Relaxed structures: P42/ncm AuI(001) on P3121 BaZnO2(10-12)

4 cells of AuI(001) on 1 of BaZnO2(10-12), with [110] along [1-210]; the film is strained by +0.6% and −3.1% in the plane and +1.4% along its normal. The learned potential PET-MAD placed the film on the substrate, for up to three pairs of terminations. DFT then relaxed up to 6 Å on each side of the interface, with the rest of the substrate held and the rest of the film rigid, and the same atoms of each slab alone.

The interface (24 Au, 21 Ba, 24 I, 42 O and 21 Zn atoms), relaxed in r2SCAN+rVV10:
132
Lattice="5.8628 0 0 0 12.1664 0 0 0 56" pbc="T T F"
Ba 0.883 9.814 7.559
O 4.506 9.883 7.883
O 5.543 2.415 8.272
Zn 0.938 1.199 8.614
O 1.948 11.862 8.703
Zn 3.456 10.532 9.22
Ba 0.635 4.428 9.412
O 1.944 9.226 10.002
Ba 3.938 1.623 10.14
Zn 1.279 7.553 10.347
O 1.459 1.98 10.564
O 5.455 6.869 10.732
O 2.362 6.014 10.787
O 4.156 11.224 10.887
O 4.954 3.828 11.345
Ba 1.034 11.402 11.254
Zn 4.101 5.557 11.397
Ba 3.912 8.637 11.962
Zn 0.497 2.563 12.097
Zn 4.143 11.708 12.819
O 5.111 1.199 12.863
Ba 0.977 5.903 13.094
O 4.233 5.966 13.377
O 5.354 10.25 13.522
O 2.423 11.212 13.49
O 1.328 3.33 13.641
Ba 3.945 3.379 14.007
O 2.112 8.063 14.088
Zn 1.215 9.754 14.199
Ba 0.904 0.684 14.904
Zn 3.432 6.767 14.904
Zn 1.215 3.78 15.609
O 2.112 5.471 15.72
Ba 3.945 10.154 15.801
O 1.328 10.203 16.167
O 2.423 2.321 16.318
O 5.354 3.284 16.287
O 4.259 7.568 16.438
Ba 1.014 7.617 16.803
O 5.044 0.134 16.884
Zn 4.147 1.825 16.996
Ba 3.836 4.921 17.701
Zn 0.501 11.005 17.701
Zn 4.147 8.017 18.406
O 5.044 9.708 18.517
Ba 1.014 2.226 18.598
O 4.259 2.275 18.964
O 5.354 6.559 19.115
O 2.423 7.522 19.083
O 1.328 11.806 19.234
Ba 3.945 11.855 19.6
O 2.112 4.372 19.681
Zn 1.215 6.063 19.792
Zn 3.432 3.076 20.497
Ba 0.904 9.159 20.497
Zn 1.215 0.089 21.202
O 2.112 1.78 21.313
Ba 3.945 6.463 21.395
O 1.328 6.512 21.76
O 2.436 10.776 21.85
O 5.362 11.766 21.897
O 4.218 3.878 22.042
Ba 0.976 3.956 22.311
O 5.095 8.622 22.526
Zn 4.138 10.288 22.554
Zn 0.504 7.264 23.316
Ba 3.921 1.22 23.419
Zn 4.091 4.299 24.028
O 4.98 6.012 24.089
Ba 1.008 10.613 24.099
O 4.175 10.738 24.493
O 2.329 3.908 24.635
O 5.447 2.988 24.675
O 1.407 7.922 24.86
Zn 1.293 2.334 25.042
Ba 3.921 8.186 25.208
O 1.934 0.627 25.29
Ba 0.605 5.397 26.077
Zn 3.409 11.442 26.103
O 1.891 10.22 26.671
Zn 0.921 8.675 26.756
O 5.498 7.474 27.133
O 4.429 0.1 27.386
Ba 0.919 0.17 27.751
I 0.979 3.382 29.763
I 4.01 6.402 29.832
I 3.942 0.309 29.875
I 0.971 9.395 30.002
Au 0.9 1.9 32.011
Au 0.911 4.825 32.027
Au 3.832 4.866 31.981
Au 3.821 1.779 32.115
Au 3.846 7.847 32.053
Au 0.916 7.873 32.143
Au 0.925 10.984 32.111
Au 3.843 11.123 32.197
I 0.885 0.414 34.21
I 3.825 3.434 34.199
I 0.899 6.292 34.23
I 3.832 9.376 34.185
I 3.832 0.316 36.985
I 0.901 3.357 36.985
I 3.832 6.399 36.985
I 0.901 9.441 36.985
Au 2.365 0.328 39.169
Au 5.294 0.325 39.175
Au 2.362 3.366 39.175
Au 5.296 3.37 39.169
Au 2.365 6.411 39.169
Au 5.294 6.408 39.175
Au 2.362 9.449 39.175
Au 5.296 9.453 39.169
I 0.901 0.328 41.358
I 3.832 3.369 41.358
I 0.901 6.411 41.358
I 3.832 9.453 41.358
I 3.829 0.324 44.122
I 0.897 3.366 44.122
I 3.829 6.407 44.122
I 0.897 9.449 44.122
Au 0.895 1.839 46.283
Au 3.827 1.851 46.28
Au 0.895 4.893 46.28
Au 3.827 4.88 46.283
Au 0.895 7.922 46.283
Au 3.827 7.934 46.28
Au 0.895 10.976 46.28
Au 3.827 10.963 46.283
I 0.889 0.326 48.452
I 3.821 3.368 48.452
I 0.889 6.409 48.452
I 3.821 9.451 48.452

The strained slab of P42/ncm AuI(001) alone (24 Au and 24 I atoms), relaxed in r2SCAN+rVV10:
48
Lattice="5.8628 0 0 0 12.1664 0 0 0 32" pbc="T T F"
I 3.846 0.307 6.732
I 0.914 3.348 6.732
I 3.846 6.39 6.732
I 0.914 9.431 6.732
Au 0.918 1.831 8.889
Au 3.849 1.824 8.889
Au 0.918 4.866 8.889
Au 3.849 4.873 8.889
Au 0.918 7.914 8.889
Au 3.849 7.907 8.889
Au 0.918 10.949 8.889
Au 3.849 10.956 8.889
I 0.92 0.307 11.037
I 3.851 3.349 11.037
I 0.92 6.39 11.037
I 3.851 9.432 11.037
I 3.857 0.321 13.805
I 0.926 3.363 13.805
I 3.857 6.405 13.805
I 0.926 9.446 13.805
Au 2.389 0.334 15.989
Au 5.318 0.33 15.995
Au 2.387 3.372 15.995
Au 5.321 3.375 15.989
Au 2.389 6.417 15.989
Au 5.318 6.413 15.995
Au 2.387 9.455 15.995
Au 5.321 9.459 15.989
I 0.925 0.334 18.178
I 3.857 3.375 18.178
I 0.925 6.417 18.178
I 3.857 9.458 18.178
I 3.854 0.33 20.942
I 0.922 3.371 20.942
I 3.854 6.413 20.942
I 0.922 9.455 20.942
Au 0.92 1.844 23.103
Au 3.852 1.857 23.1
Au 0.92 4.898 23.1
Au 3.851 4.886 23.103
Au 0.92 7.927 23.103
Au 3.852 7.94 23.1
Au 0.92 10.982 23.1
Au 3.851 10.969 23.103
I 0.914 0.332 25.272
I 3.845 3.373 25.272
I 0.914 6.415 25.272
I 3.845 9.456 25.272

The interface (24 Au, 21 Ba, 24 I, 42 O and 21 Zn atoms), relaxed in r2SCAN+rVV10:
132
Lattice="5.8628 0 0 0 12.1664 0 0 0 53.76" pbc="T T F"
O 1.298 6.515 6.843
O 5.608 2.209 6.925
Zn 1.014 1.015 7.173
Ba 3.71 7.023 7.201
O 2.315 11.988 7.403
Ba 0.828 4.258 8.008
Zn 3.113 10.528 8.173
Zn 1.133 7.358 8.553
O 2.445 8.848 8.603
Ba 3.996 1.588 8.83
O 1.488 1.796 9.395
O 2.465 5.946 9.447
O 5.354 6.98 9.435
O 4.269 11.132 9.582
Ba 0.951 11.467 10.048
O 5.046 3.824 10.057
Zn 4.153 5.499 10.182
Zn 0.528 2.562 10.832
Ba 3.874 8.578 10.846
O 5.128 1.153 11.582
Zn 4.127 11.691 11.551
Ba 1.04 5.914 11.7
O 4.277 5.967 12.141
O 2.423 11.212 12.24
O 5.354 10.25 12.271
O 1.328 3.33 12.391
Ba 3.945 3.379 12.756
O 2.112 8.063 12.837
Zn 1.215 9.754 12.949
Ba 0.904 0.684 13.654
Zn 3.432 6.767 13.654
Zn 1.215 3.78 14.359
O 2.112 5.471 14.47
Ba 3.945 10.154 14.551
O 1.328 10.203 14.917
O 5.354 3.284 15.036
O 2.423 2.321 15.068
O 4.259 7.568 15.187
O 5.044 0.134 15.634
Ba 1.014 7.617 15.553
Zn 4.147 1.825 15.745
Ba 3.836 4.921 16.45
Zn 0.501 11.005 16.45
Zn 4.147 8.017 17.155
Ba 1.014 2.226 17.348
O 5.044 9.708 17.267
O 4.259 2.275 17.713
O 2.423 7.522 17.833
O 5.354 6.559 17.864
O 1.328 11.806 17.984
Ba 3.945 11.855 18.349
O 2.112 4.372 18.431
Zn 1.215 6.063 18.542
Zn 3.432 3.076 19.247
Ba 0.904 9.159 19.247
Zn 1.215 0.089 19.952
O 2.112 1.78 20.063
Ba 3.945 6.463 20.144
O 1.328 6.512 20.51
O 5.377 11.713 20.619
O 2.435 10.806 20.674
O 4.256 3.87 20.779
Ba 1.019 3.94 21.18
O 5.084 8.638 21.294
Zn 4.141 10.295 21.346
Ba 3.861 1.238 22.02
Zn 0.525 7.273 22.073
Zn 4.12 4.315 22.75
O 5.069 5.968 22.853
Ba 0.983 10.635 22.872
O 4.323 10.851 23.314
O 2.409 3.855 23.44
O 5.273 2.815 23.507
O 1.423 8.091 23.529
Ba 3.99 8.217 24.006
O 2.388 0.878 24.184
Zn 1.117 2.373 24.227
Zn 3.193 11.437 24.749
Ba 0.793 5.493 24.919
O 2.355 9.964 25.459
Zn 1.054 8.732 25.559
Ba 3.688 2.69 25.751
O 5.582 7.598 25.909
O 1.2 3.191 25.971
I 3.206 5.865 28.084
I 3.025 11.967 28.124
I 0.42 2.843 28.372
I 0.052 8.978 28.594
Au 3.095 1.324 30.334
Au 3.051 4.373 30.32
Au 3.089 7.251 30.396
Au 0.165 7.226 30.528
Au 3.108 10.626 30.465
Au 0.119 1.426 30.618
Au 0.097 4.27 30.61
Au 0.177 10.637 30.599
I 3.062 8.899 32.447
I 3.047 2.866 32.503
I 0.129 5.842 32.759
I 0.138 12.059 32.81
I 0.131 2.862 35.442
I 3.062 5.904 35.442
I 0.131 8.946 35.442
I 3.062 11.987 35.442
Au 1.592 2.871 37.632
Au 4.526 2.875 37.626
Au 1.595 5.916 37.626
Au 4.524 5.913 37.632
Au 1.592 8.954 37.632
Au 4.526 8.958 37.626
Au 1.595 11.999 37.626
Au 4.524 11.996 37.632
I 3.062 2.875 39.815
I 0.131 5.916 39.815
I 3.062 8.958 39.815
I 0.131 11.999 39.815
I 0.128 2.871 42.579
I 3.059 5.912 42.579
I 0.128 8.954 42.579
I 3.059 11.996 42.579
Au 0.126 1.344 44.74
Au 3.057 1.356 44.737
Au 0.126 4.398 44.737
Au 3.057 4.385 44.74
Au 0.126 7.427 44.74
Au 3.057 7.439 44.737
Au 0.126 10.481 44.737
Au 3.057 10.468 44.74
I 3.051 2.873 46.909
I 0.119 5.914 46.909
I 3.051 8.956 46.909
I 0.119 11.997 46.909

The interface (24 Au, 21 Ba, 24 I, 42 O and 21 Zn atoms), relaxed in r2SCAN+rVV10:
132
Lattice="5.8628 0 0 0 12.1664 0 0 0 56" pbc="T T F"
Ba 0.841 9.36 7.547
O 4.495 9.628 7.856
Zn 2.082 1.025 8.004
O 2.673 2.671 8.011
O 1.836 11.497 8.418
Zn 3.455 10.379 9.15
Ba 1.12 4.139 9.315
O 2.005 9.116 10.013
Ba 3.978 1.708 10.245
Zn 1.372 7.42 10.322
O 1.428 1.805 10.591
O 2.422 5.857 10.687
O 5.505 6.942 10.781
O 4.085 11.273 10.773
Ba 1.027 11.363 11.085
O 5.089 3.819 11.222
Zn 4.221 5.54 11.281
Ba 3.927 8.62 11.967
Zn 0.518 2.507 12.088
Zn 4.134 11.686 12.747
O 5.029 1.22 12.845
Ba 0.989 5.883 13.044
O 4.22 5.946 13.309
O 2.423 11.212 13.437
O 5.354 10.25 13.469
O 1.328 3.33 13.588
Ba 3.945 3.379 13.954
O 2.112 8.063 14.035
Zn 1.215 9.754 14.146
Ba 0.904 0.684 14.851
Zn 3.432 6.767 14.851
Zn 1.215 3.78 15.556
O 2.112 5.471 15.668
Ba 3.945 10.154 15.749
O 1.328 10.203 16.114
O 5.354 3.284 16.234
O 2.423 2.321 16.265
O 4.259 7.568 16.385
O 5.044 0.134 16.832
Ba 1.014 7.617 16.75
Zn 4.147 1.825 16.943
Ba 3.836 4.921 17.648
Zn 0.501 11.005 17.648
Zn 4.147 8.017 18.353
Ba 1.014 2.226 18.545
O 5.044 9.708 18.464
O 4.259 2.275 18.911
O 2.423 7.522 19.03
O 5.354 6.559 19.062
O 1.328 11.806 19.181
Ba 3.945 11.855 19.547
O 2.112 4.372 19.628
Zn 1.215 6.063 19.739
Zn 3.432 3.076 20.444
Ba 0.904 9.159 20.444
Zn 1.215 0.089 21.149
O 2.112 1.78 21.261
Ba 3.945 6.463 21.342
O 1.328 6.512 21.708
O 2.412 10.777 21.817
O 5.354 11.75 21.844
O 4.212 3.896 21.989
Ba 0.978 3.958 22.251
O 5.045 8.6 22.443
Zn 4.117 10.289 22.514
Zn 0.548 7.307 23.24
Ba 3.909 1.216 23.326
Zn 4.183 4.299 24.019
O 5.102 5.993 24.067
Ba 0.969 10.648 24.14
O 5.476 2.91 24.53
O 4.089 10.677 24.479
O 2.379 3.968 24.585
O 1.233 8.06 24.858
Zn 1.334 2.388 24.967
Ba 4.026 8.094 25.043
O 1.978 0.692 25.225
Ba 1.022 5.546 26.04
Zn 3.39 11.526 26.07
O 1.766 10.456 26.715
Zn 1.839 8.684 26.962
O 2.658 7.097 27.136
O 4.402 0.196 27.354
Ba 0.866 0.401 27.712
I 0.827 3.574 29.772
I 3.866 0.46 29.868
I 3.637 6.562 29.855
I 0.815 9.555 29.946
Au 0.834 2.077 32.004
Au 0.87 5.017 32.037
Au 3.815 5.06 32.03
Au 3.752 1.944 32.096
Au 3.788 7.994 32.086
Au 0.84 8.069 32.13
Au 0.829 11.102 32.105
Au 3.752 11.264 32.175
I 0.838 0.562 34.178
I 3.794 3.563 34.207
I 0.867 6.493 34.232
I 3.782 9.565 34.196
I 3.822 0.497 36.986
I 0.89 3.539 36.986
I 3.822 6.58 36.986
I 0.89 9.622 36.986
Au 2.354 0.509 39.171
Au 5.283 0.506 39.177
Au 2.352 3.547 39.177
Au 5.285 3.551 39.171
Au 2.354 6.592 39.171
Au 5.283 6.589 39.177
Au 2.352 9.631 39.177
Au 5.285 9.634 39.171
I 0.89 0.509 41.359
I 3.821 3.551 41.359
I 0.89 6.592 41.359
I 3.821 9.634 41.359
I 3.818 0.505 44.123
I 0.887 3.547 44.123
I 3.818 6.588 44.123
I 0.887 9.63 44.123
Au 0.885 2.02 46.284
Au 3.816 2.032 46.281
Au 0.885 5.074 46.281
Au 3.816 5.061 46.284
Au 0.885 8.103 46.284
Au 3.816 8.116 46.281
Au 3.816 11.145 46.284
Au 0.885 11.157 46.281
I 0.879 0.507 48.454
I 3.81 3.549 48.454
I 0.879 6.59 48.454
I 3.81 9.632 48.454
